Relaxed structures from a DFT study of these cases:
- the reaction O-H* + HfCl4 → O-HfCl3* + HCl at a full inhibitor layer of aniline (bound by aniline + OH* → C6H6N* + H2O; 3.9 per nm²), less one molecule per cell, on amorphous Ta2O5 with 4.7 OH per nm²
- the reaction [C6H6N]* + HfCl4 → Cl* + [C6H6N]HfCl3 at a full inhibitor layer of aniline (bound by aniline + OH* → C6H6N* + H2O; 3.9 per nm²), less one molecule per cell, on amorphous Ta2O5 with 4.7 OH per nm²
- the reaction [C6H5N]H* + HfCl4 → [C6H5N]HfCl3* + HCl at a full inhibitor layer of aniline (bound by aniline + OH* → C6H6N* + H2O; 3.9 per nm²) on amorphous Ta2O5 with 4.7 OH per nm²
- HfCl4 adsorbed on a full inhibitor layer of aniline (bound by aniline + OH* → C6H6N* + H2O; 3.9 per nm²) on amorphous Ta2O5 with 4.7 OH per nm²
- HfCl4 adsorbed on a full inhibitor layer of aniline (bound by aniline + OH* → C6H6N* + H2O; 3.9 per nm²), less one molecule per cell, on amorphous Ta2O5 with 4.7 OH per nm²

They can include metastable forms and reference structures, such as a clean host or a free molecule. Learned potentials proposed many of the starting structures, and made any amorphous part.

A slab (C30Cl4H37HfN5O61Ta24), relaxed in r2SCAN+rVV10 with the first 49 atoms held:
162
Lattice="11.1278 0 0 -0.443 11.4116 0 0 0 32.5" pbc="T T F"
H 3.724 9.519 6
H 2.882 7.387 6.176
O 2.842 9.295 6.318
O 2.924 6.495 6.567
H 0.595 9.244 6.573
H 1.854 0.684 7.546
O 0.745 9.534 7.479
H 6.773 5.905 7.679
O 9.882 7.999 7.74
O 7.698 6.181 7.752
O 4.599 10.291 7.785
O 2.536 0.328 8.125
O 4.84 5.154 8.054
Ta 2.679 9.712 8.248
Ta 3.183 6.081 8.387
O 7.596 0.341 8.471
O 9.711 10.951 8.577
H 5.228 4.593 8.747
O 1.61 5.16 8.701
O 10.525 2.332 8.774
O 10.202 5.142 8.752
Ta 9.133 6.652 8.841
O 3.209 7.957 8.753
Ta 5.841 0.005 9.033
O 1.934 2.64 8.963
Ta 10.502 9.309 9.037
O 4.866 1.625 9.154
Ta 9.224 1.087 9.33
Ta 0.371 3.85 9.551
O 7.918 2.576 9.663
O 1.227 9.525 9.707
Ta 3.028 1.444 9.814
O 8.508 8.423 9.819
O 3.427 10.754 9.916
O -0.254 7.551 10.129
O 3.652 5.793 10.381
O 8.093 5.995 10.474
O 5.946 4.169 10.618
O 5.814 10.594 10.649
Ta 7.89 4.029 10.814
O 9.86 3.814 10.904
O 9.649 0.663 11.041
O 5.704 8.032 10.97
O 10.435 9.963 11.014
O 1.763 1.004 11.234
O 3.557 2.826 11.165
O 1.224 3.877 11.188
Ta 7.494 7.897 11.373
O 2.809 8.551 11.393
Ta 4.322 4.605 11.554
Ta 0.824 8.417 11.564
Ta 4.368 9.518 11.559
Ta -0.262 11.358 12.279
O 1.355 6.806 12.49
O 7.629 9.363 12.543
O 3.805 11.186 12.514
O -0.067 1.987 12.582
O 8.01 3.48 12.573
Ta 1.93 2.698 12.699
O 1.013 9.977 12.729
O 10.287 8.068 12.76
Ta 10.082 3.617 12.935
O 2.912 4.638 12.939
O 5.396 5.449 12.929
O 9.952 5.452 12.961
O 7.729 6.809 13.008
O 4.837 8.918 13.262
O 9.605 10.941 13.649
H 7.933 1.303 13.695
O 3.545 2.332 13.679
O 1.644 0.867 13.772
O 0.768 3.93 13.786
O 7.505 0.515 14.047
Ta 3.519 0.403 14.071
Ta 1.84 5.862 14.115
Ta 9.706 6.992 14.114
Ta 6.542 5.918 14.336
Ta 8.023 10.099 14.31
O 9.371 3.157 14.694
O 2.937 7.36 14.659
O 0.197 6.513 14.978
O 8.728 8.469 14.977
Ta 4.24 8.633 15.1
O 3.087 10.142 15.07
H 10.683 1.016 15.17
O 8.388 5.686 15.168
O 4.938 0.918 15.291
H 3.35 4.043 15.255
O 5.723 7.229 15.269
O 6.172 9.98 15.27
O 6.366 4.305 15.377
N 2.741 4.776 15.617
Ta 8.131 3.78 15.916
Ta 6.578 0.396 16.054
C 10.673 1.068 16.245
H 1.189 2.44 16.308
N 8.291 10.949 16.336
O 7.408 2.068 16.366
C 0.48 1.866 16.898
H 1.745 9.452 16.854
C 9.736 0.331 16.967
C 2.793 4.798 16.998
H 8.075 10.183 16.975
H 4.359 3.322 17.123
N 4.247 8.507 17.137
H 1.229 6.265 17.234
H 5.086 8.079 17.518
H 9.955 3.78 17.703
C 3.694 3.966 17.693
N 9.002 4.154 17.651
C 1.929 5.615 17.747
N 5.931 0.043 17.888
C 2.036 9.244 17.875
H 4.849 10.655 17.878
C 3.318 8.741 18.149
H 6.535 5.02 18.223
C 0.505 1.943 18.288
C 9.769 0.408 18.365
H 0.16 9.875 18.675
H 7.652 1.863 18.838
H 1.247 2.557 18.788
C 8.588 4.704 18.847
C 1.14 9.474 18.909
H 8.603 11.258 18.945
C 10.705 1.201 19.015
C 7.262 5.128 19.026
C 5.878 0.682 19.136
C 3.723 3.952 19.079
C 1.969 5.595 19.133
Cl 8.516 8.365 19.143
C 6.844 1.618 19.515
C 3.653 8.462 19.483
H 4.418 3.296 19.591
H 1.307 6.253 19.685
H 4.639 8.067 19.706
H 3.622 11.096 19.726
H 10.514 4.464 19.775
C 2.861 4.767 19.811
C 9.493 4.802 19.915
C 4.839 0.381 20.025
H 10.705 1.233 20.099
C 6.852 5.632 20.245
C 1.484 9.202 20.23
H 5.813 5.911 20.383
C 2.747 8.687 20.507
C 6.791 2.2 20.773
H 2.887 4.757 20.895
H 0.78 9.389 21.032
H 7.565 2.903 21.061
C 9.079 5.305 21.13
C 4.794 0.973 21.278
C 7.76 5.747 21.308
Hf 8.136 8.525 21.448
H 3.035 8.466 21.528
C 5.774 1.88 21.666
Cl 8.401 10.814 21.651
H 3.984 0.719 21.952
H 9.776 5.346 21.957
Cl 5.955 8.394 22.249
H 7.4 5.986 22.305
H 5.749 2.33 22.651
Cl 9.775 7.923 22.991

A slab (C30Cl4H37HfN5O61Ta24), relaxed in r2SCAN+rVV10 with the first 49 atoms held:
162
Lattice="11.1278 0 0 -0.443 11.4116 0 0 0 32.5" pbc="T T F"
H 3.724 9.519 6
H 2.882 7.387 6.176
O 2.842 9.295 6.318
O 2.924 6.495 6.567
H 0.595 9.244 6.573
H 1.854 0.684 7.546
O 0.745 9.534 7.479
H 6.773 5.905 7.679
O 9.882 7.999 7.74
O 7.698 6.181 7.752
O 4.599 10.291 7.785
O 2.536 0.328 8.125
O 4.84 5.154 8.054
Ta 2.679 9.712 8.248
Ta 3.183 6.081 8.387
O 7.596 0.341 8.471
O 9.711 10.951 8.577
H 5.228 4.593 8.747
O 1.61 5.16 8.701
O 10.525 2.332 8.774
O 10.202 5.142 8.752
Ta 9.133 6.652 8.841
O 3.209 7.957 8.753
Ta 5.841 0.005 9.033
O 1.934 2.64 8.963
Ta 10.502 9.309 9.037
O 4.866 1.625 9.154
Ta 9.224 1.087 9.33
Ta 0.371 3.85 9.551
O 7.918 2.576 9.663
O 1.227 9.525 9.707
Ta 3.028 1.444 9.814
O 8.508 8.423 9.819
O 3.427 10.754 9.916
O -0.254 7.551 10.129
O 3.652 5.793 10.381
O 8.093 5.995 10.474
O 5.946 4.169 10.618
O 5.814 10.594 10.649
Ta 7.89 4.029 10.814
O 9.86 3.814 10.904
O 9.649 0.663 11.041
O 5.704 8.032 10.97
O 10.435 9.963 11.014
O 1.763 1.004 11.234
O 3.557 2.826 11.165
O 1.224 3.877 11.188
Ta 7.494 7.897 11.373
O 2.809 8.551 11.393
Ta 4.324 4.607 11.554
Ta 0.823 8.416 11.564
Ta 4.368 9.52 11.555
Ta -0.265 11.357 12.283
O 1.354 6.809 12.495
O 7.622 9.366 12.547
O 3.81 11.192 12.51
O -0.065 1.985 12.581
O 8.012 3.482 12.572
Ta 1.932 2.696 12.7
O 1.007 9.975 12.732
O 10.283 8.066 12.756
Ta 10.083 3.612 12.935
O 2.912 4.639 12.938
O 5.393 5.462 12.924
O 9.962 5.449 12.957
O 7.726 6.81 13.004
O 4.846 8.92 13.253
H 7.944 1.308 13.746
O 3.548 2.332 13.681
O 9.598 10.943 13.66
O 1.643 0.863 13.774
O 0.769 3.926 13.787
Ta 3.518 0.399 14.069
O 7.504 0.517 14.079
Ta 1.847 5.861 14.116
Ta 9.708 6.985 14.111
Ta 6.545 5.912 14.336
Ta 8.018 10.093 14.309
O 9.371 3.137 14.691
O 2.955 7.349 14.656
O 0.199 6.515 14.984
O 8.729 8.465 14.974
O 3.09 10.129 15.026
O 8.391 5.677 15.143
Ta 4.262 8.627 15.094
H 3.334 4.018 15.241
O 4.926 0.902 15.324
H 10.65 1.003 15.271
O 6.38 4.278 15.329
O 5.724 7.217 15.289
O 6.153 9.973 15.279
N 2.742 4.76 15.612
Ta 8.139 3.768 15.92
Ta 6.572 0.393 16.072
C 10.634 1.014 16.349
O 7.434 2.054 16.387
N 8.255 10.898 16.362
H 1.145 2.386 16.484
H 1.601 9.13 16.498
C 9.695 0.245 17.037
C 0.431 1.787 17.043
C 2.802 4.769 16.992
H 8.012 10.111 16.963
H 4.319 3.243 17.102
N 4.152 8.58 17.131
H 1.295 6.286 17.235
N 8.987 4.341 17.612
H 4.974 8.226 17.612
C 1.807 9.096 17.559
C 3.676 3.904 17.678
C 1.968 5.609 17.749
H 9.984 4.217 17.775
N 5.967 0.102 17.943
C 3.105 8.814 18.018
H 4.825 10.767 17.976
H 10.189 6.694 18.148
H -0.203 9.566 18.072
C 8.411 5.473 18.205
C 9.719 0.259 18.436
C 0.448 1.802 18.434
H 6.496 4.504 18.42
C 9.132 6.658 18.395
C 7.046 5.435 18.518
C 0.779 9.321 18.46
H 7.736 1.98 18.706
C 8.486 7.783 18.877
H 1.177 2.403 18.965
C 6.403 6.567 18.993
H 9.051 8.697 19.026
H 8.536 11.096 18.986
C 10.65 1.025 19.125
C 3.715 3.89 19.065
C 2.013 5.585 19.135
C 6.017 0.769 19.177
H 5.347 6.506 19.234
C 7.121 7.75 19.181
C 6.987 1.743 19.447
C 3.312 8.749 19.403
H 6.62 8.657 19.508
H 4.392 3.212 19.573
H 1.368 6.252 19.696
C 2.887 4.732 19.805
H 4.303 8.524 19.782
C 0.995 9.258 19.834
H 3.854 11.155 19.959
C 5.069 0.475 20.166
H 10.643 1.018 20.21
C 2.272 8.962 20.297
H 0.184 9.444 20.528
C 7.003 2.394 20.672
H 7.763 3.144 20.858
H 2.92 4.718 20.888
C 5.099 1.128 21.389
H 2.47 8.899 21.361
C 6.065 2.092 21.654
Cl 8.275 9.86 21.666
Cl 8.818 5.927 21.8
H 4.352 0.883 22.136
Cl 5.258 7.457 22.194
Hf 7.544 7.77 22.374
H 6.088 2.601 22.61
Cl 7.862 7.889 24.646

A slab (C30H37N5O61Ta24), relaxed in r2SCAN+rVV10 with the first 49 atoms held:
157
Lattice="11.1278 0 0 -0.443 11.4116 0 0 0 30" pbc="T T F"
H 3.724 9.519 6
H 2.882 7.387 6.176
O 2.842 9.295 6.318
O 2.924 6.495 6.567
H 0.595 9.244 6.573
H 1.854 0.684 7.546
O 0.745 9.534 7.479
H 6.773 5.905 7.679
O 9.882 7.999 7.74
O 7.698 6.181 7.752
O 4.599 10.291 7.785
O 2.536 0.328 8.125
O 4.84 5.154 8.054
Ta 2.679 9.712 8.248
Ta 3.183 6.081 8.387
O 7.596 0.341 8.471
O 9.711 10.951 8.577
H 5.228 4.593 8.747
O 1.61 5.16 8.701
O 10.525 2.332 8.774
O 10.202 5.142 8.752
Ta 9.133 6.652 8.841
O 3.209 7.957 8.753
Ta 5.841 0.005 9.033
O 1.934 2.64 8.963
Ta 10.502 9.309 9.037
O 4.866 1.625 9.154
Ta 9.224 1.087 9.33
Ta 0.371 3.85 9.551
O 7.918 2.576 9.663
O 1.227 9.525 9.707
Ta 3.028 1.444 9.814
O 8.508 8.423 9.819
O 3.427 10.754 9.916
O -0.254 7.551 10.129
O 3.652 5.793 10.381
O 8.093 5.995 10.474
O 5.946 4.169 10.618
O 5.814 10.594 10.649
Ta 7.89 4.029 10.814
O 9.86 3.814 10.904
O 9.649 0.663 11.041
O 5.704 8.032 10.97
O 10.435 9.963 11.014
O 1.763 1.004 11.234
O 3.557 2.826 11.165
O 1.224 3.877 11.188
Ta 7.494 7.897 11.373
O 2.809 8.551 11.393
Ta 4.325 4.607 11.554
Ta 0.823 8.418 11.564
Ta 4.367 9.519 11.556
Ta -0.267 11.358 12.284
O 1.361 6.811 12.498
O 7.622 9.366 12.548
O 3.807 11.189 12.511
O -0.065 1.987 12.58
O 8.012 3.485 12.573
Ta 1.933 2.696 12.698
O 1.01 9.977 12.729
O 10.288 8.066 12.758
Ta 10.083 3.613 12.935
O 2.911 4.636 12.936
O 5.393 5.464 12.922
O 9.965 5.451 12.954
O 7.729 6.809 13.003
O 4.838 8.918 13.259
O 3.546 2.329 13.681
O 9.601 10.943 13.66
O 1.641 0.864 13.774
H 7.969 1.313 13.758
O 0.77 3.927 13.787
Ta 3.515 0.395 14.07
O 7.518 0.524 14.079
Ta 1.841 5.855 14.114
Ta 9.708 6.984 14.111
Ta 6.545 5.912 14.336
Ta 8.018 10.09 14.311
O 9.374 3.137 14.69
O 2.941 7.35 14.68
O 0.198 6.508 14.984
O 8.733 8.466 14.974
O 3.084 10.131 15.037
O 8.394 5.681 15.145
Ta 4.251 8.623 15.096
H 3.336 4.01 15.232
O 4.931 0.902 15.312
H 10.634 1.014 15.262
O 6.381 4.283 15.33
O 5.721 7.22 15.279
O 6.164 9.979 15.269
N 2.749 4.755 15.601
Ta 8.146 3.774 15.921
Ta 6.578 0.398 16.063
C 10.632 1.019 16.34
O 7.436 2.056 16.381
N 8.26 10.898 16.368
H 1.136 2.401 16.457
H 1.645 9.139 16.595
C 9.706 0.241 17.035
C 0.435 1.795 17.024
C 2.82 4.782 16.979
H 8.02 10.11 16.97
H 4.328 3.248 17.095
N 4.212 8.594 17.14
H 1.324 6.313 17.217
N 9.002 4.309 17.612
H 5.062 8.266 17.592
C 1.884 9.103 17.65
C 3.694 3.921 17.668
C 2 5.639 17.732
H 9.983 4.123 17.811
N 5.952 0.121 17.931
H 4.805 10.791 17.962
C 3.198 8.824 18.064
H -0.112 9.559 18.228
H 6.469 4.551 18.268
C 8.442 5.424 18.257
C 9.752 0.248 18.436
C 0.47 1.805 18.415
H 10.279 6.537 18.432
C 7.06 5.441 18.467
C 9.207 6.546 18.599
C 0.884 9.323 18.582
H 7.752 1.955 18.721
H 1.204 2.408 18.939
C 6.441 6.575 18.976
H 8.581 11.074 18.991
C 10.686 1.018 19.114
C 3.747 3.925 19.053
C 2.06 5.635 19.117
H 5.368 6.549 19.14
C 8.582 7.666 19.123
C 5.976 0.812 19.151
C 7.199 7.695 19.303
C 6.969 1.757 19.439
H 9.182 8.528 19.392
C 3.452 8.761 19.443
H 4.427 3.254 19.563
H 1.429 6.318 19.675
H 6.729 8.58 19.719
C 2.932 4.782 19.79
H 4.458 8.547 19.789
C 1.148 9.261 19.948
H 3.744 11.281 19.882
C 4.978 0.575 20.105
H 10.696 1.008 20.198
C 2.44 8.971 20.369
C 6.96 2.433 20.651
H 0.36 9.439 20.671
H 7.737 3.163 20.849
H 2.978 4.784 20.873
C 4.986 1.249 21.317
H 2.671 8.914 21.427
C 5.977 2.182 21.602
H 4.2 1.05 22.037
H 5.98 2.711 22.548

A slab (C30H37N5O61Ta24), relaxed in r2SCAN+rVV10 with the first 49 atoms held:
157
Lattice="11.1278 0 0 -0.443 11.4116 0 0 0 30" pbc="T T F"
H 3.724 9.519 6
H 2.882 7.387 6.176
O 2.842 9.295 6.318
O 2.924 6.495 6.567
H 0.595 9.244 6.573
H 1.854 0.684 7.546
O 0.745 9.534 7.479
H 6.773 5.905 7.679
O 9.882 7.999 7.74
O 7.698 6.181 7.752
O 4.599 10.291 7.785
O 2.536 0.328 8.125
O 4.84 5.154 8.054
Ta 2.679 9.712 8.248
Ta 3.183 6.081 8.387
O 7.596 0.341 8.471
O 9.711 10.951 8.577
H 5.228 4.593 8.747
O 1.61 5.16 8.701
O 10.525 2.332 8.774
O 10.202 5.142 8.752
Ta 9.133 6.652 8.841
O 3.209 7.957 8.753
Ta 5.841 0.005 9.033
O 1.934 2.64 8.963
Ta 10.502 9.309 9.037
O 4.866 1.625 9.154
Ta 9.224 1.087 9.33
Ta 0.371 3.85 9.551
O 7.918 2.576 9.663
O 1.227 9.525 9.707
Ta 3.028 1.444 9.814
O 8.508 8.423 9.819
O 3.427 10.754 9.916
O -0.254 7.551 10.129
O 3.652 5.793 10.381
O 8.093 5.995 10.474
O 5.946 4.169 10.618
O 5.814 10.594 10.649
Ta 7.89 4.029 10.814
O 9.86 3.814 10.904
O 9.649 0.663 11.041
O 5.704 8.032 10.97
O 10.435 9.963 11.014
O 1.763 1.004 11.234
O 3.557 2.826 11.165
O 1.224 3.877 11.188
Ta 7.494 7.897 11.373
O 2.809 8.551 11.393
Ta 4.323 4.606 11.554
Ta 0.822 8.42 11.563
Ta 4.367 9.517 11.558
Ta -0.268 11.359 12.284
O 1.36 6.811 12.492
O 7.624 9.366 12.543
O 3.799 11.18 12.518
O -0.066 1.988 12.577
O 8.012 3.487 12.575
Ta 1.93 2.694 12.697
O 1.012 9.979 12.729
O 10.287 8.07 12.756
Ta 10.085 3.618 12.935
O 2.915 4.634 12.941
O 5.395 5.458 12.921
O 9.961 5.454 12.954
O 7.73 6.809 13.003
O 4.832 8.913 13.264
H 7.951 1.31 13.724
O 3.542 2.319 13.679
O 9.602 10.947 13.658
O 1.632 0.864 13.778
O 0.772 3.929 13.784
Ta 3.505 0.39 14.073
O 7.51 0.52 14.058
Ta 1.842 5.859 14.112
Ta 9.708 6.99 14.11
Ta 6.545 5.913 14.332
Ta 8.015 10.095 14.307
O 9.39 3.15 14.694
O 2.94 7.35 14.68
O 0.198 6.514 14.976
O 8.731 8.47 14.973
Ta 4.245 8.629 15.101
O 3.078 10.13 15.074
H 10.639 1.026 15.249
O 8.391 5.688 15.155
O 4.923 0.903 15.3
H 3.302 4.005 15.27
O 5.724 7.223 15.267
O 6.169 9.981 15.259
O 6.376 4.295 15.353
N 2.724 4.768 15.619
Ta 8.144 3.78 15.912
Ta 6.573 0.404 16.053
C 10.631 1.044 16.326
O 7.42 2.06 16.351
H 1.122 2.442 16.436
N 8.265 10.916 16.358
H 1.765 9.38 16.92
C 9.706 0.267 17.024
C 0.422 1.837 17.006
C 2.786 4.824 16.996
H 8.023 10.135 16.968
N 4.306 8.549 17.145
H 4.254 3.254 17.154
H 1.329 6.402 17.199
H 5.165 8.144 17.505
N 8.964 4.204 17.645
C 3.634 3.955 17.708
C 1.987 5.721 17.726
H 9.916 3.875 17.81
N 5.937 0.127 17.911
C 2.108 9.251 17.939
H 4.816 10.774 17.941
H 6.4 4.837 17.971
C 3.423 8.822 18.184
C 9.746 0.285 18.424
C 0.446 1.867 18.397
C 8.444 4.981 18.681
C 7.073 5.26 18.716
H 7.71 1.953 18.77
H 0.238 9.837 18.78
H 1.17 2.483 18.919
C 1.244 9.498 18.995
H 8.585 11.103 18.983
C 5.913 0.823 19.13
C 10.666 1.077 19.099
C 3.675 3.982 19.093
C 2.04 5.742 19.111
C 6.903 1.755 19.462
C 3.831 8.659 19.518
H 4.338 3.306 19.619
H 1.435 6.464 19.648
H 10.333 5.256 19.668
C 9.27 5.474 19.695
C 6.54 6.02 19.743
H 4.852 8.352 19.721
C 2.877 4.874 19.807
H 5.469 6.182 19.771
H 3.636 11.314 19.773
C 4.872 0.592 20.038
H 10.669 1.078 20.184
C 1.653 9.316 20.314
C 2.953 8.891 20.565
C 6.859 2.413 20.684
C 8.726 6.239 20.718
C 7.363 6.519 20.749
H 7.632 3.137 20.92
H 2.919 4.897 20.89
H 0.968 9.508 21.131
C 4.845 1.246 21.259
H 9.376 6.615 21.5
C 5.841 2.158 21.595
H 6.945 7.106 21.557
H 3.296 8.754 21.585
H 4.029 1.05 21.945
H 5.818 2.671 22.549

A slab (C30H37N5O61Ta24), relaxed in r2SCAN+rVV10 with the first 49 atoms held:
157
Lattice="11.1278 0 0 -0.443 11.4116 0 0 0 30" pbc="T T F"
H 3.724 9.519 6
H 2.882 7.387 6.176
O 2.842 9.295 6.318
O 2.924 6.495 6.567
H 0.595 9.244 6.573
H 1.854 0.684 7.546
O 0.745 9.534 7.479
H 6.773 5.905 7.679
O 9.882 7.999 7.74
O 7.698 6.181 7.752
O 4.599 10.291 7.785
O 2.536 0.328 8.125
O 4.84 5.154 8.054
Ta 2.679 9.712 8.248
Ta 3.183 6.081 8.387
O 7.596 0.341 8.471
O 9.711 10.951 8.577
H 5.228 4.593 8.747
O 1.61 5.16 8.701
O 10.525 2.332 8.774
O 10.202 5.142 8.752
Ta 9.133 6.652 8.841
O 3.209 7.957 8.753
Ta 5.841 0.005 9.033
O 1.934 2.64 8.963
Ta 10.502 9.309 9.037
O 4.866 1.625 9.154
Ta 9.224 1.087 9.33
Ta 0.371 3.85 9.551
O 7.918 2.576 9.663
O 1.227 9.525 9.707
Ta 3.028 1.444 9.814
O 8.508 8.423 9.819
O 3.427 10.754 9.916
O -0.254 7.551 10.129
O 3.652 5.793 10.381
O 8.093 5.995 10.474
O 5.946 4.169 10.618
O 5.814 10.594 10.649
Ta 7.89 4.029 10.814
O 9.86 3.814 10.904
O 9.649 0.663 11.041
O 5.704 8.032 10.97
O 10.435 9.963 11.014
O 1.763 1.004 11.234
O 3.557 2.826 11.165
O 1.224 3.877 11.188
Ta 7.494 7.897 11.373
O 2.809 8.551 11.393
Ta 4.324 4.611 11.546
Ta 0.822 8.417 11.566
Ta 4.367 9.516 11.561
Ta -0.261 11.365 12.276
O 1.371 6.809 12.497
O 7.629 9.367 12.54
O 3.798 11.177 12.524
O -0.07 1.995 12.59
O 8.005 3.474 12.574
Ta 1.93 2.701 12.694
O 1.016 9.981 12.722
O 10.299 8.065 12.778
O 2.919 4.623 12.931
O 5.369 5.555 12.864
Ta 10.067 3.614 12.976
O 9.949 5.454 12.955
O 7.738 6.814 13.001
O 4.817 8.911 13.276
H 7.964 1.325 13.744
O 3.548 2.318 13.685
O 9.616 10.943 13.655
O 1.637 0.863 13.771
O 0.782 3.937 13.789
Ta 3.504 0.397 14.076
O 7.529 0.533 14.079
Ta 1.841 5.843 14.111
Ta 9.705 6.978 14.118
Ta 6.519 5.939 14.293
Ta 8.039 10.093 14.305
O 9.394 3.239 14.735
O 2.899 7.36 14.714
O 0.193 6.49 14.981
O 8.724 8.461 14.971
Ta 4.211 8.627 15.105
O 3.064 10.141 15.093
H 10.577 1.103 15.208
H 3.343 3.991 15.211
O 6.293 4.229 15.153
O 8.337 5.683 15.168
O 6.187 9.98 15.248
O 4.937 0.887 15.317
O 5.689 7.213 15.264
N 2.804 4.772 15.579
Ta 7.988 3.788 15.89
Ta 6.583 0.367 16.049
C 10.627 1.073 16.283
O 7.423 2.059 16.376
H 1.073 2.522 16.371
N 8.294 10.901 16.351
C 0.428 1.866 16.949
C 3.002 4.89 16.941
C 9.758 0.245 16.993
H 4.483 3.329 17.027
H 8.079 10.111 16.96
N 4.392 8.578 17.141
H 10.383 5.772 17.177
H 1.561 6.467 17.2
H 1.951 9.698 17.182
H 5.258 8.126 17.42
C 3.918 4.055 17.606
N 8.175 4.425 17.749
C 2.268 5.814 17.7
N 6.004 0.136 17.933
C 9.75 6.262 17.908
H 4.837 10.829 18.002
H -0.086 7.955 18.125
C 2.367 9.482 18.159
C 0.524 1.84 18.336
C 8.574 5.639 18.325
C 3.643 8.905 18.261
C 9.873 0.206 18.388
H 7.574 3.889 18.377
C 10.124 7.481 18.453
H 7.973 1.759 18.744
H 1.246 2.467 18.846
C 10.805 0.996 19.048
C 4.088 4.148 18.979
H 8.751 10.986 18.953
C 6.064 0.852 19.134
C 2.434 5.888 19.073
H 0.656 10.214 19.197
C 7.788 6.241 19.315
C 1.635 9.763 19.304
C 7.142 1.694 19.432
C 9.349 8.078 19.442
H 4.792 3.49 19.474
C 4.157 8.648 19.544
H 6.868 5.757 19.631
H 1.849 6.606 19.638
H 5.142 8.201 19.631
C 3.345 5.06 19.724
H 4.175 0.102 19.839
C 8.184 7.45 19.872
H 9.664 9.013 19.889
C 5.024 0.736 20.066
H 10.861 0.958 20.131
C 7.173 2.4 20.628
H 7.578 7.903 20.649
C 2.141 9.48 20.57
C 3.412 8.923 20.679
H 8.025 3.037 20.842
H 3.473 5.123 20.798
C 5.069 1.439 21.26
H 1.556 9.695 21.456
C 6.14 2.278 21.552
H 3.829 8.704 21.655
H 4.25 1.336 21.963
H 6.171 2.826 22.485

A slab (C30Cl4H37HfN5O61Ta24), relaxed in r2SCAN+rVV10 with the first 49 atoms held:
162
Lattice="11.1278 0 0 -0.443 11.4116 0 0 0 32.5" pbc="T T F"
H 3.724 9.519 6
H 2.882 7.387 6.176
O 2.842 9.295 6.318
O 2.924 6.495 6.567
H 0.595 9.244 6.573
H 1.854 0.684 7.546
O 0.745 9.534 7.479
H 6.773 5.905 7.679
O 9.882 7.999 7.74
O 7.698 6.181 7.752
O 4.599 10.291 7.785
O 2.536 0.328 8.125
O 4.84 5.154 8.054
Ta 2.679 9.712 8.248
Ta 3.183 6.081 8.387
O 7.596 0.341 8.471
O 9.711 10.951 8.577
H 5.228 4.593 8.747
O 1.61 5.16 8.701
O 10.525 2.332 8.774
O 10.202 5.142 8.752
Ta 9.133 6.652 8.841
O 3.209 7.957 8.753
Ta 5.841 0.005 9.033
O 1.934 2.64 8.963
Ta 10.502 9.309 9.037
O 4.866 1.625 9.154
Ta 9.224 1.087 9.33
Ta 0.371 3.85 9.551
O 7.918 2.576 9.663
O 1.227 9.525 9.707
Ta 3.028 1.444 9.814
O 8.508 8.423 9.819
O 3.427 10.754 9.916
O -0.254 7.551 10.129
O 3.652 5.793 10.381
O 8.093 5.995 10.474
O 5.946 4.169 10.618
O 5.814 10.594 10.649
Ta 7.89 4.029 10.814
O 9.86 3.814 10.904
O 9.649 0.663 11.041
O 5.704 8.032 10.97
O 10.435 9.963 11.014
O 1.763 1.004 11.234
O 3.557 2.826 11.165
O 1.224 3.877 11.188
Ta 7.494 7.897 11.373
O 2.809 8.551 11.393
Ta 4.326 4.605 11.543
Ta 4.363 9.528 11.549
Ta 0.823 8.417 11.568
Ta -0.266 11.363 12.285
O 1.367 6.815 12.527
O 3.798 11.215 12.497
O 11.045 1.995 12.614
O 7.981 3.481 12.565
O 7.623 9.366 12.551
Ta 1.911 2.712 12.697
O 1.005 9.969 12.726
O 10.287 8.06 12.773
O 2.912 4.644 12.924
O 5.38 5.507 12.895
Ta 10.027 3.595 13.016
O 9.938 5.444 12.982
O 7.737 6.817 13.01
O 4.849 8.958 13.253
O 1.651 0.849 13.736
O 3.53 2.35 13.714
O 9.618 10.927 13.667
O 0.772 3.941 13.802
H 8.104 1.35 13.885
Ta 3.514 0.413 14.058
O 7.605 0.559 14.126
Ta 1.865 5.846 14.127
Ta 9.731 6.966 14.123
Ta 6.547 5.928 14.298
Ta 8.041 10.06 14.305
O 9.287 3.24 14.714
O 2.974 7.369 14.657
O 0.225 6.511 14.995
O 8.767 8.465 15.001
O 3.092 10.167 15.03
H 3.425 4.059 15.06
Ta 4.261 8.641 15.091
O 6.371 4.203 15.177
O 8.344 5.735 15.23
O 6.202 9.984 15.247
O 5.01 0.906 15.301
H 10.204 1.379 15.301
O 5.724 7.221 15.256
N 2.865 4.742 15.569
Ta 6.647 0.427 16.023
H 1.189 2.288 16.132
Ta 7.99 3.868 16.066
C 10.623 0.987 16.211
H 1.572 8.512 16.208
N 8.276 10.86 16.408
O 7.565 2.057 16.466
H 4.49 2.947 16.591
C 0.705 1.483 16.676
C 3.03 4.494 16.919
H 8.058 10.025 16.948
C 9.506 11.389 16.897
N 4.11 8.605 17.123
C 3.905 3.471 17.338
Cl 10.378 4.432 17.334
C 1.678 8.469 17.282
H 8.535 6.968 17.412
H 1.647 5.986 17.609
H 10.724 8.141 17.555
H 4.939 8.53 17.705
H 4.395 11.301 17.721
N 5.834 0.071 17.841
C 1.285 0.97 17.83
N 7.495 4.524 17.883
C 2.308 5.183 17.903
C 2.945 8.57 17.882
C 0.551 8.256 18.056
C 10.094 10.888 18.062
H 2.218 1.376 18.197
C 7.78 6.945 18.189
C 7.077 5.75 18.439
C 0.185 11.371 18.515
H 9.612 10.092 18.615
C 3.994 3.116 18.674
H 8.069 8.983 18.786
H 8.286 0.262 18.881
C 7.504 8.075 18.948
H 4.673 2.322 18.965
C 6.162 0.032 19.181
C 2.399 4.815 19.238
Hf 8.974 4.317 19.3
C 3.003 8.566 19.286
C 6.045 5.761 19.394
C 0.625 8.197 19.443
H 0.62 10.943 19.41
H 5.444 4.872 19.519
C 7.495 0.12 19.607
C 3.228 3.77 19.637
H 3.964 8.685 19.766
H 3.679 11.286 19.847
Cl 10.056 2.361 19.962
H 1.803 5.351 19.969
H -0.264 8.034 20.037
C 6.546 8.049 19.953
C 1.862 8.381 20.051
C 5.799 6.892 20.152
C 4.717 11.33 20.161
H 6.372 8.929 20.559
H 3.285 3.476 20.679
H 7.395 1.998 20.938
Cl 9.552 5.872 20.949
H 5.016 6.864 20.901
C 7.811 0.031 20.961
Cl 7.042 3.276 20.991
H 1.944 8.363 21.133
H 8.852 0.07 21.258
C 5.038 11.256 21.507
C 6.366 11.294 21.922
H 4.242 11.166 22.237
H 6.62 11.223 22.972
